Relaxed structures: P-3m1 MgCl2(0001) on P42/nmc HgI2(001)

5 cells of MgCl2(0001) on 3 of HgI2(001), with [1-100] along [110]; the film is strained by +3.4% and −0.6% in the plane and −0.8% along its normal. The learned potential PET-MAD placed the film on the substrate, for up to three pairs of terminations. DFT then relaxed up to 6 Å on each side of the interface, with the rest of the substrate held and the rest of the film rigid, and the same atoms of each slab alone.

The interface (40 Cl, 12 Hg, 24 I and 20 Mg atoms), relaxed in r2SCAN+rVV10:
96
Lattice="4.4026 4.4026 0 -8.8052 4.4026 0 0 0 60.48" pbc="T T F"
I -6.59 4.402 7.405
I -2.188 4.402 7.405
I 2.215 4.402 7.405
Hg -8.79 4.395 9.176
Hg -4.388 4.395 9.176
Hg 0.015 4.395 9.176
I -4.391 2.2 10.941
I 0.012 2.2 10.941
I -4.391 6.602 10.941
I -6.604 4.403 13.588
I -2.201 4.403 13.588
I 2.201 4.403 13.588
Hg -2.201 2.201 15.358
Hg 2.201 2.201 15.358
Hg -2.201 6.604 15.358
I -4.403 2.201 17.128
I 0 2.201 17.128
I -4.403 6.604 17.128
I -6.604 4.403 19.874
I -2.201 4.403 19.874
I 2.201 4.403 19.874
Hg 0 0 21.644
Hg -4.403 4.403 21.644
Hg 0 4.403 21.644
I -4.403 2.201 23.414
I 0 2.201 23.414
I -4.403 6.604 23.414
I -6.629 4.391 26.081
I -2.233 4.387 26.079
I 2.183 4.394 26.082
Hg -2.17 2.175 27.843
Hg -6.566 6.577 27.837
Hg -2.183 6.574 27.834
I -4.396 2.229 29.597
I 0.027 2.267 29.599
I -4.386 6.647 29.612
Cl -0.926 0.923 33.026
Cl -3.544 3.584 33.025
Cl -0.034 4.454 33.022
Cl -6.207 6.216 33.012
Cl -2.662 7.099 33.013
Mg -1.504 2.985 34.377
Mg 2.011 3.862 34.375
Mg -7.67 4.743 34.366
Mg -4.144 5.629 34.364
Mg -0.619 6.507 34.372
Cl -2.977 1.513 35.731
Cl 0.545 2.388 35.728
Cl -5.616 4.158 35.72
Cl -2.094 5.04 35.727
Cl -4.735 7.671 35.72
Cl -0.968 0.878 38.804
Cl -3.609 3.519 38.804
Cl -0.087 4.4 38.804
Cl -6.251 6.161 38.804
Cl -2.729 7.041 38.804
Mg -1.558 2.929 40.153
Mg 1.964 3.809 40.153
Mg -7.722 4.69 40.153
Mg -4.2 5.57 40.153
Mg -0.678 6.451 40.153
Cl 0.492 2.338 41.5
Cl -5.671 4.099 41.5
Cl -2.149 4.979 41.5
Cl 1.373 5.86 41.5
Cl -4.791 7.621 41.5
Cl -0.968 0.878 44.605
Cl -3.609 3.519 44.605
Cl -0.087 4.4 44.605
Cl -6.251 6.161 44.605
Cl -2.729 7.041 44.605
Mg -1.558 2.929 45.954
Mg 1.964 3.809 45.954
Mg -7.722 4.69 45.954
Mg -4.2 5.57 45.954
Mg -0.678 6.451 45.954
Cl 0.492 2.338 47.301
Cl -5.671 4.099 47.301
Cl -2.149 4.979 47.301
Cl 1.373 5.86 47.301
Cl -4.791 7.621 47.301
Cl -1.007 0.842 50.387
Cl -3.648 3.484 50.387
Cl -0.126 4.364 50.387
Cl -6.29 6.125 50.387
Cl -2.768 7.006 50.387
Mg -1.598 2.894 51.734
Mg 1.924 3.774 51.734
Mg -7.762 4.655 51.734
Mg -4.24 5.535 51.734
Mg -0.717 6.416 51.734
Cl 0.455 2.304 53.093
Cl -5.708 4.065 53.093
Cl -2.186 4.946 53.093
Cl 1.336 5.826 53.093
Cl -4.828 7.587 53.093

The strained slab of P-3m1 MgCl2(0001) alone (40 Cl and 20 Mg atoms), relaxed in r2SCAN+rVV10:
60
Lattice="4.4026 4.4026 0 -8.8052 4.4026 0 0 0 33.6" pbc="T T F"
Cl -0.927 0.922 6.764
Cl -3.568 3.563 6.765
Cl -0.046 4.443 6.766
Cl -6.21 6.205 6.763
Cl -2.687 7.085 6.766
Mg -1.518 2.974 8.124
Mg 2.005 3.854 8.122
Mg -7.682 4.736 8.123
Mg -4.16 5.616 8.123
Mg -0.636 6.496 8.123
Cl -2.988 1.5 9.47
Cl 0.534 2.381 9.471
Cl -5.63 4.142 9.47
Cl -2.107 5.022 9.469
Cl -4.747 7.664 9.469
Cl -0.973 0.871 12.548
Cl -3.615 3.512 12.548
Cl -0.093 4.393 12.548
Cl -6.256 6.154 12.548
Cl -2.734 7.034 12.548
Mg -1.563 2.922 13.897
Mg 1.959 3.802 13.897
Mg -7.727 4.683 13.897
Mg -4.205 5.563 13.897
Mg -0.683 6.444 13.897
Cl 0.487 2.331 15.243
Cl -5.677 4.092 15.243
Cl -2.155 4.972 15.243
Cl 1.368 5.853 15.243
Cl -4.796 7.614 15.243
Cl -0.973 0.871 18.349
Cl -3.615 3.512 18.349
Cl -0.093 4.393 18.349
Cl -6.256 6.154 18.349
Cl -2.734 7.034 18.349
Mg -1.563 2.922 19.698
Mg 1.959 3.802 19.698
Mg -7.727 4.683 19.698
Mg -4.205 5.563 19.698
Mg -0.683 6.444 19.698
Cl 0.487 2.331 21.044
Cl -5.677 4.092 21.044
Cl -2.155 4.972 21.044
Cl 1.368 5.853 21.044
Cl -4.796 7.614 21.044
Cl -1.012 0.835 24.131
Cl -3.653 3.477 24.131
Cl -0.131 4.357 24.131
Cl -6.295 6.118 24.131
Cl -2.773 6.999 24.131
Mg -1.603 2.887 25.477
Mg 1.919 3.767 25.477
Mg -7.767 4.648 25.477
Mg -4.245 5.528 25.477
Mg -0.723 6.409 25.477
Cl 0.45 2.297 26.837
Cl -5.713 4.058 26.837
Cl -2.191 4.939 26.837
Cl 1.331 5.819 26.837
Cl -4.833 7.58 26.837
